Relaxed structures: Pa-3 PtAs2(110) on I-42d CuGaSe2(101)

2 cells of PtAs2(110) on 3 of CuGaSe2(101), with [1-11] along [1-3-1]; the film is strained by +3.2% and −1.0% in the plane and −0.3% along its normal. The learned potential PET-MAD placed the film on the substrate, for up to three pairs of terminations. DFT then relaxed up to 6 Å on each side of the interface, with the rest of the substrate held and the rest of the film rigid, and the same atoms of each slab alone.

The interface (88 As, 30 Cu, 30 Ga, 44 Pt and 60 Se atoms), relaxed in r2SCAN+rVV10:
252
Lattice="8.3915 6.1885 0 -8.3915 6.1885 0 0 0 61.44" pbc="T T F"
Se -6.977 5.305 6.862
Se -1.382 5.305 6.862
Se 4.212 5.305 6.862
Se 1.314 2.914 7.873
Se -1.483 9.103 7.873
Se 4.111 9.103 7.873
Ga -5.987 7.027 8.051
Ga -0.393 7.027 8.051
Ga 5.201 7.027 8.051
Ga -2.809 4.657 8.647
Ga 2.785 4.657 8.647
Ga -0.012 10.845 8.647
Se -4.11 6.612 9.426
Se 1.484 6.612 9.426
Se 7.079 6.612 9.426
Cu 0.112 2.336 9.867
Cu -2.685 8.524 9.867
Cu 2.91 8.524 9.867
Se -1.396 4.105 10.564
Se 4.198 4.105 10.564
Se 1.401 10.294 10.564
Cu -5.627 5.978 11.18
Cu -0.032 5.978 11.18
Cu 5.562 5.978 11.18
Se 1.394 1.666 11.798
Se -1.404 7.855 11.798
Se 4.191 7.855 11.798
Ga -2.797 3.527 12.439
Ga 2.797 3.527 12.439
Ga 0 9.715 12.439
Se -4.217 5.39 13.063
Se 1.377 5.39 13.063
Se 6.971 5.39 13.063
Ga 0 1.065 13.686
Ga -2.797 7.253 13.686
Ga 2.797 7.253 13.686
Se -1.399 2.938 14.33
Se -4.196 9.126 14.33
Se 1.399 9.126 14.33
Cu -5.594 4.791 14.934
Cu 0 4.791 14.934
Cu 5.594 4.791 14.934
Se -6.971 6.654 15.558
Se -1.377 6.654 15.558
Se 4.217 6.654 15.558
Cu -2.797 2.329 16.181
Cu 2.797 2.329 16.181
Cu 0 8.518 16.181
Se -4.196 4.183 16.786
Se 1.399 4.183 16.786
Se -1.399 10.371 16.786
Ga -2.797 6.055 17.429
Ga 2.797 6.055 17.429
Ga 0 12.244 17.429
Se -1.42 1.73 18.053
Se -4.217 7.919 18.053
Se 1.377 7.919 18.053
Ga 0 3.593 18.677
Ga -2.797 9.782 18.677
Ga 2.797 9.782 18.677
Se -6.993 5.466 19.32
Se -1.399 5.466 19.32
Se 4.196 5.466 19.32
Cu -5.594 7.32 19.924
Cu 0 7.32 19.924
Cu 5.594 7.32 19.924
Se 1.42 2.994 20.548
Se -1.377 9.183 20.548
Se 4.217 9.183 20.548
Cu -2.797 4.858 21.172
Cu 2.797 4.858 21.172
Cu 0 11.046 21.172
Se -4.196 6.711 21.776
Se 1.399 6.711 21.776
Se 6.993 6.711 21.776
Ga 0 2.396 22.419
Ga -2.797 8.584 22.419
Ga 2.797 8.584 22.419
Se -1.42 4.259 23.043
Se 4.174 4.259 23.043
Se 1.377 10.447 23.043
Ga -5.594 6.122 23.667
Ga 0 6.122 23.667
Ga 5.594 6.122 23.667
Se 1.399 1.806 24.31
Se -1.399 7.995 24.31
Se 4.196 7.995 24.31
Cu -2.797 3.66 24.914
Cu 2.797 3.66 24.914
Cu 0 9.848 24.914
Se -4.174 5.523 25.538
Se 1.42 5.523 25.538
Se 7.014 5.523 25.538
Cu 0.033 1.185 26.242
Cu -2.747 7.335 26.153
Cu 2.868 7.333 26.212
Se -4.134 9.225 26.642
Se 1.459 9.214 26.68
Se -1.455 2.983 26.841
Ga 5.468 4.986 27.329
Ga -5.614 4.935 27.409
Ga 0.018 4.859 27.388
Se -1.464 6.656 28.029
Se 4.033 6.743 28.219
Se -6.853 6.855 28.267
Ga -0.132 8.658 28.427
Ga 3.154 2.447 28.686
Ga -2.869 2.428 28.801
Se -1.109 10.805 28.802
Se 1.523 4.217 29.245
Se -4.295 4.34 29.371
Cu -0.305 3.054 30.142
Cu -2.644 5.988 30.214
Cu 2.505 6.205 30.245
Se -3.49 8.334 30.331
Se 0.965 8.064 30.431
Cu -6.63 6.105 30.596
Cu -2.078 10.315 30.89
Se -2.02 1.677 30.963
Cu 2.421 9.86 31.039
As -0.835 5.04 31.608
As -0.023 11.194 31.654
As -5.266 6.532 32.503
As 3.262 6.499 32.46
As -3.241 4.989 32.641
Pt 4.24 8.828 32.649
Pt -0.071 8.922 32.643
Pt -0.261 2.784 32.695
As 5.066 4.902 32.709
Pt -4.403 8.829 32.691
As -0.164 6.557 33.473
As -0.102 0.364 33.552
As 1.918 3.473 33.639
As 2.159 9.682 33.614
Pt 1.998 5.79 34.607
Pt -6.34 5.793 34.671
Pt 6.233 5.752 34.74
As 5.291 8.094 34.72
As -3.17 8.151 34.681
As -1.201 9.599 34.69
As -1.251 3.457 34.802
Pt -2.207 5.819 34.764
As 1.994 1.991 35.621
As 2.018 8.151 35.579
As 4.091 5.063 35.835
As -4.283 5.06 35.865
Pt -0.074 2.701 36.832
As 0.891 5.084 36.78
As -1.041 6.547 36.828
As 7.365 6.521 36.829
Pt -4.287 8.898 36.798
Pt -0.066 8.897 36.793
Pt 4.104 8.883 36.799
As 0.907 11.259 36.797
As -4.28 6.53 37.782
As 4.112 6.53 37.782
As -2.179 3.44 37.952
As -2.179 9.628 37.952
As 1.04 1.988 38.924
As 2.977 3.427 38.916
Pt -6.383 5.804 38.92
Pt -2.185 5.805 38.924
Pt 2.009 5.804 38.92
Pt 6.207 5.805 38.924
As 1.04 8.177 38.924
As 2.977 9.616 38.916
As -2.193 1.982 39.892
As -2.193 8.171 39.892
As -0.09 5.077 40.067
As -0.09 11.265 40.067
Pt -0.087 2.71 41.036
As -3.328 5.067 41.035
As 5.064 5.067 41.035
As -5.243 6.539 41.037
As 3.149 6.539 41.037
Pt -4.285 8.898 41.035
Pt -0.087 8.898 41.036
Pt 4.107 8.898 41.035
As -0.084 0.342 42.01
As -0.084 6.53 42.01
As 2.017 3.44 42.18
As 2.017 9.628 42.18
As -1.219 3.427 43.144
Pt -2.187 5.804 43.148
Pt 6.205 5.804 43.148
As -1.219 9.616 43.144
Pt -6.38 5.805 43.152
Pt 2.011 5.805 43.152
As -3.156 8.177 43.152
As 5.235 8.177 43.152
As 2.003 1.982 44.12
As 2.003 8.171 44.12
As -4.286 5.077 44.295
As 4.106 5.077 44.295
Pt -0.089 2.709 45.263
As 0.868 5.067 45.263
As -1.047 6.539 45.265
As 7.344 6.539 45.265
Pt -4.283 8.898 45.264
Pt -0.089 8.898 45.263
Pt 4.109 8.898 45.264
As 0.868 11.256 45.263
As -4.28 6.53 46.238
As 4.112 6.53 46.238
As -2.179 3.44 46.408
As -2.179 9.628 46.408
As 1.04 1.988 47.38
As 2.977 3.427 47.372
Pt -6.383 5.804 47.376
Pt -2.185 5.805 47.38
Pt 2.009 5.804 47.376
Pt 6.207 5.805 47.38
As 1.04 8.177 47.38
As 2.977 9.616 47.372
As -2.193 1.982 48.348
As -2.193 8.171 48.348
As -0.09 5.077 48.523
As -0.09 11.265 48.523
Pt -0.073 2.713 49.509
As -3.376 5.07 49.453
As 5.015 5.07 49.453
As -5.294 6.529 49.524
As 3.097 6.529 49.524
Pt -4.312 8.897 49.475
Pt -0.073 8.901 49.509
Pt 4.08 8.897 49.475
As -0.048 0.341 50.456
As -0.048 6.53 50.456
As 2.023 3.423 50.732
As 2.023 9.611 50.732
Pt -2.193 5.802 51.496
Pt 6.198 5.802 51.496
As -3.096 8.136 51.468
As 5.295 8.136 51.468
As -1.258 3.507 51.568
As -1.258 9.696 51.568
Pt -6.392 5.804 51.712
Pt 2 5.804 51.712
As 2.091 1.945 52.729
As 2.091 8.134 52.729
As -4.233 5.042 52.888
As 4.159 5.042 52.888
Pt -0.09 2.776 53.508
Pt -0.09 8.964 53.508
As -1.087 6.652 53.608
As 7.304 6.652 53.608
Pt -4.061 8.773 53.551
Pt 4.331 8.773 53.551
As 0.806 5.018 53.83
As 0.807 11.206 53.83
As -3.42 6.666 54.618
As 4.971 6.666 54.618

The strained slab of Pa-3 PtAs2(110) alone (88 As and 44 Pt atoms), relaxed in r2SCAN+rVV10:
132
Lattice="8.3915 6.1885 0 -8.3915 6.1885 0 0 0 36" pbc="T T F"
As -0.879 4.911 6.528
As -0.879 11.1 6.527
As -5.186 6.628 7.322
As 3.206 6.628 7.322
As -3.251 4.975 7.521
As 5.14 4.975 7.521
Pt -0.28 2.799 7.623
Pt -0.28 8.988 7.623
Pt -4.272 8.867 7.658
Pt 4.119 8.867 7.658
As -0.155 0.345 8.295
As -0.155 6.534 8.295
As 1.953 3.514 8.409
As 1.953 9.703 8.409
Pt -6.367 5.803 9.444
Pt 2.023 5.802 9.444
Pt -2.192 5.779 9.635
Pt 6.199 5.779 9.634
As -3.134 8.086 9.577
As 5.258 8.086 9.577
As -1.288 3.452 9.664
As -1.288 9.641 9.664
As 1.986 2.003 10.4
As 1.986 8.191 10.4
As -4.325 5.069 10.693
As 4.066 5.069 10.692
As 0.901 5.077 11.621
Pt -4.317 8.897 11.643
Pt 4.074 8.897 11.644
As 0.901 11.265 11.621
Pt -0.078 2.703 11.669
As -1.029 6.53 11.694
As 7.362 6.53 11.693
Pt -0.078 8.892 11.669
As -4.296 6.53 12.631
As 4.095 6.53 12.631
As -2.195 3.44 12.801
As -2.195 9.628 12.801
As 1.023 1.988 13.773
As 2.96 3.427 13.765
Pt -6.399 5.804 13.769
Pt -2.201 5.805 13.773
Pt 1.992 5.804 13.769
Pt 6.19 5.805 13.773
As 1.023 8.176 13.773
As 2.96 9.615 13.765
As -2.21 1.982 14.741
As -2.21 8.171 14.741
As -0.107 5.077 14.916
As -0.107 11.265 14.916
Pt -0.104 2.71 15.885
As -3.344 5.067 15.884
As 5.047 5.067 15.884
As -5.26 6.538 15.886
As 3.132 6.538 15.886
Pt -4.301 8.898 15.884
Pt -0.104 8.898 15.885
Pt 4.09 8.898 15.884
As -0.101 0.342 16.859
As -0.101 6.53 16.859
As 2.001 3.44 17.029
As 2.001 9.628 17.029
As -1.235 3.427 17.993
Pt -6.397 5.805 18.001
Pt -2.204 5.804 17.997
Pt 1.994 5.805 18.001
Pt 6.188 5.804 17.997
As -3.173 8.176 18.001
As 5.219 8.176 18.001
As -1.235 9.616 17.993
As 1.986 1.982 18.969
As 1.986 8.171 18.969
As -4.303 5.077 19.144
As 4.089 5.077 19.144
Pt -0.105 2.709 20.112
As 0.851 5.067 20.112
As -1.064 6.538 20.114
As 7.328 6.538 20.114
Pt -4.3 8.898 20.113
Pt -0.105 8.898 20.112
Pt 4.092 8.898 20.113
As 0.851 11.256 20.112
As -4.296 6.53 21.087
As 4.095 6.53 21.087
As -2.195 3.44 21.257
As -2.195 9.628 21.257
As 1.023 1.988 22.229
As 2.96 3.427 22.221
Pt -6.399 5.804 22.225
Pt -2.201 5.805 22.229
Pt 1.992 5.804 22.225
Pt 6.19 5.805 22.229
As 1.023 8.176 22.229
As 2.96 9.615 22.221
As -2.21 1.982 23.197
As -2.21 8.171 23.197
As -0.107 5.077 23.372
As -0.107 11.265 23.372
As -3.393 5.07 24.302
As 4.999 5.07 24.302
Pt -4.329 8.897 24.324
Pt 4.063 8.897 24.324
Pt -0.09 2.713 24.358
As -5.311 6.528 24.373
As 3.08 6.528 24.373
Pt -0.09 8.901 24.358
As -0.065 0.341 25.305
As -0.065 6.53 25.305
As 2.006 3.423 25.581
As 2.006 9.611 25.581
Pt -2.21 5.802 26.345
Pt 6.182 5.802 26.345
As -3.113 8.136 26.317
As 5.278 8.136 26.317
As -1.275 3.507 26.417
As -1.275 9.695 26.417
Pt -6.409 5.804 26.561
Pt 1.983 5.804 26.561
As 2.074 1.945 27.578
As 2.074 8.133 27.578
As -4.249 5.042 27.737
As 4.142 5.042 27.737
Pt -0.106 2.776 28.357
Pt -4.077 8.773 28.4
Pt 4.314 8.773 28.4
Pt -0.107 8.964 28.357
As -1.104 6.652 28.457
As 7.288 6.652 28.457
As 0.79 5.018 28.679
As 0.79 11.206 28.679
As -3.437 6.666 29.467
As 4.954 6.666 29.467

The interface (88 As, 30 Cu, 30 Ga, 44 Pt and 60 Se atoms), relaxed in r2SCAN+rVV10:
252
Lattice="8.3915 6.1885 0 -8.3915 6.1885 0 0 0 61.44" pbc="T T F"
Se -1.78 1.667 6.742
Se -4.577 7.855 6.742
Se 1.018 7.855 6.742
Cu -0.081 0.382 7.432
Cu -2.878 6.571 7.432
Cu 2.717 6.571 7.432
Cu -0.322 2.949 8.027
Cu -3.119 9.137 8.027
Cu 2.475 9.137 8.027
Se -6.889 5.226 8.324
Se -1.294 5.226 8.324
Se 4.3 5.226 8.324
Ga -5.51 7.199 8.833
Ga 0.085 7.199 8.833
Ga 5.679 7.199 8.833
Se 1.42 2.841 9.578
Se -1.377 9.029 9.578
Se 4.217 9.029 9.578
Ga -2.793 4.752 10.175
Ga 2.802 4.752 10.175
Ga 0.004 10.941 10.175
Se -4.199 6.607 10.813
Se 1.395 6.607 10.813
Se 6.989 6.607 10.813
Cu -0.005 2.265 11.416
Cu -2.803 8.454 11.416
Cu 2.792 8.454 11.416
Se -1.377 4.126 12.04
Se 4.217 4.126 12.04
Se 1.42 10.314 12.04
Cu -5.594 5.989 12.664
Cu 0 5.989 12.664
Cu 5.594 5.989 12.664
Se 1.399 1.654 13.268
Se -1.399 7.842 13.268
Se 4.196 7.842 13.268
Ga -2.797 3.527 13.911
Ga 2.797 3.527 13.911
Ga 0 9.715 13.911
Se -4.217 5.39 14.535
Se 1.377 5.39 14.535
Se 6.971 5.39 14.535
Ga 0 1.065 15.159
Ga -2.797 7.253 15.159
Ga 2.797 7.253 15.159
Se -1.399 2.938 15.802
Se -4.196 9.126 15.802
Se 1.399 9.126 15.802
Cu -5.594 4.791 16.407
Cu 0 4.791 16.407
Cu 5.594 4.791 16.407
Se -6.971 6.654 17.03
Se -1.377 6.654 17.03
Se 4.217 6.654 17.03
Cu -2.797 2.329 17.654
Cu 2.797 2.329 17.654
Cu 0 8.518 17.654
Se -4.196 4.183 18.259
Se 1.399 4.183 18.259
Se -1.399 10.371 18.259
Ga -2.797 6.055 18.902
Ga 2.797 6.055 18.902
Ga 0 12.244 18.902
Se -1.42 1.73 19.525
Se -4.217 7.919 19.525
Se 1.377 7.919 19.525
Ga 0 3.593 20.149
Ga -2.797 9.782 20.149
Ga 2.797 9.782 20.149
Se -6.993 5.466 20.792
Se -1.399 5.466 20.792
Se 4.196 5.466 20.792
Cu -5.594 7.32 21.397
Cu 0 7.32 21.397
Cu 5.594 7.32 21.397
Se 1.42 2.994 22.02
Se -1.377 9.183 22.02
Se 4.217 9.183 22.02
Cu -2.797 4.858 22.644
Cu 2.797 4.858 22.644
Cu 0 11.046 22.644
Se -4.196 6.711 23.249
Se 1.399 6.711 23.249
Se 6.993 6.711 23.249
Ga 0 2.396 23.892
Ga -2.797 8.584 23.892
Ga 2.797 8.584 23.892
Se -1.42 4.259 24.516
Se 4.174 4.259 24.516
Se 1.377 10.447 24.516
Ga -5.594 6.122 25.139
Ga 0 6.122 25.139
Ga 5.594 6.122 25.139
Se 1.449 1.841 25.749
Se -1.394 7.973 25.794
Se 4.149 7.987 25.806
Cu -2.854 3.671 26.335
Cu 2.897 3.647 26.449
Cu 0.055 9.796 26.445
Se -4.217 5.511 27.013
Se 1.457 5.505 26.954
Se 7.045 5.521 26.965
Cu 0.063 1.165 27.567
Cu 2.621 7.499 27.642
Cu -2.669 7.264 27.724
Se -1.331 3.039 28.074
Se -4.023 9.195 28.211
Se 1.158 9.218 28.482
Ga -5.814 4.958 28.788
Ga 5.551 5.051 28.84
Ga 0.092 4.864 28.862
Se 4.027 6.803 29.445
Se -6.999 6.885 29.475
Se -1.405 6.546 29.624
Ga -2.997 2.524 29.7
Ga -5.253 8.43 30.272
Se 1.903 4.368 30.428
Ga -0.634 8.727 30.508
Se -4.338 4.315 30.618
Se -1.311 11.212 30.756
As -3.045 8.591 31.612
As -2.018 2.453 31.939
As -6.202 7.055 32.647
As 2.322 7.06 32.603
Pt 5.45 4.622 32.68
As 0.464 8.615 32.716
Pt -2.815 4.63 32.806
Pt 1.242 4.818 32.8
As 0.277 2.48 32.859
Pt 1.342 10.946 32.878
As -2.967 7.066 33.536
As 5.534 7.023 33.593
As -4.972 3.943 33.827
As 3.4 3.981 33.819
As 0.156 5.523 34.815
Pt -5.066 7.842 34.77
Pt -0.847 7.847 34.767
Pt 3.385 7.819 34.776
As -1.839 10.17 34.794
As 0.078 11.683 34.792
Pt -0.829 1.651 34.909
As -1.741 4.037 34.886
As -5.021 5.476 35.747
As 3.375 5.474 35.753
As 1.273 8.556 35.927
As 1.276 2.395 35.982
Pt 5.458 4.745 36.927
Pt -2.932 4.762 36.933
Pt 1.275 4.758 36.928
As -1.971 7.127 36.901
As -3.907 8.573 36.897
As 4.491 8.575 36.916
Pt 1.266 10.922 36.898
As 6.409 7.104 36.962
As -7.123 7.114 37.894
As 1.268 7.114 37.894
As -0.833 4.016 38.064
As -0.833 10.204 38.064
Pt -0.827 1.65 39.036
As 2.403 4.028 39.028
As -4.051 5.468 39.036
As 4.34 5.467 39.036
Pt -5.02 7.84 39.032
Pt -0.827 7.839 39.036
Pt 3.371 7.84 39.032
As 2.403 10.217 39.028
As -0.818 5.473 40.004
As -0.818 11.661 40.004
As -2.921 2.379 40.179
As -2.921 8.567 40.179
As 0.316 2.388 41.147
Pt -2.924 4.746 41.148
Pt 1.273 4.746 41.147
Pt 5.467 4.746 41.148
As -6.16 7.105 41.149
As 2.232 7.105 41.149
As 0.316 8.577 41.147
Pt 1.273 10.935 41.147
As -2.927 7.114 42.121
As 5.464 7.114 42.121
As -5.029 4.016 42.292
As 3.363 4.016 42.292
Pt -0.824 1.651 43.26
As -1.793 4.028 43.256
As 0.145 5.467 43.264
Pt -5.022 7.839 43.264
Pt -0.824 7.84 43.26
Pt 3.369 7.839 43.264
As -1.793 10.217 43.256
As 0.145 11.656 43.264
As -5.014 5.473 44.232
As 3.378 5.473 44.232
As 1.274 2.379 44.407
As 1.274 8.567 44.407
Pt -2.923 4.746 45.375
Pt 1.272 4.746 45.376
Pt 5.469 4.746 45.375
As -1.964 7.105 45.377
As 6.427 7.105 45.377
As -3.879 8.577 45.375
As 4.512 8.577 45.375
Pt 1.271 10.934 45.376
As -7.123 7.114 46.349
As 1.268 7.114 46.349
As -0.833 4.016 46.52
As -0.833 10.204 46.52
Pt -0.827 1.65 47.492
As 2.403 4.028 47.484
As -4.051 5.468 47.492
As 4.34 5.467 47.492
Pt -5.02 7.84 47.488
Pt -0.827 7.839 47.492
Pt 3.371 7.84 47.488
As 2.403 10.217 47.484
As -0.818 5.473 48.46
As -0.818 11.661 48.46
As -2.921 2.379 48.635
As -2.921 8.567 48.635
As 0.365 2.385 49.565
Pt -2.938 4.743 49.621
Pt 1.3 4.747 49.587
Pt 5.454 4.743 49.621
As -6.108 7.115 49.636
As 2.283 7.115 49.636
As 0.365 8.574 49.565
Pt 1.301 10.935 49.587
As -2.963 7.114 50.568
As 5.428 7.114 50.568
As -5.034 4.033 50.844
As 3.357 4.033 50.844
Pt -0.818 1.654 51.608
As 0.085 5.508 51.58
Pt -0.818 7.842 51.608
As 0.085 11.696 51.58
As -1.753 3.948 51.68
As -1.753 10.137 51.68
Pt -5.011 7.84 51.824
Pt 3.38 7.84 51.824
As -5.102 5.51 52.841
As 3.29 5.51 52.841
As 1.221 2.413 53
As 1.221 8.602 53
Pt -2.921 4.68 53.62
Pt 5.47 4.68 53.62
Pt 1.05 4.871 53.663
As -1.924 6.992 53.72
As 6.467 6.992 53.72
Pt 1.049 11.059 53.663
As -3.818 8.626 53.942
As 4.574 8.626 53.942
As 0.409 0.789 54.729
As 0.409 6.978 54.729
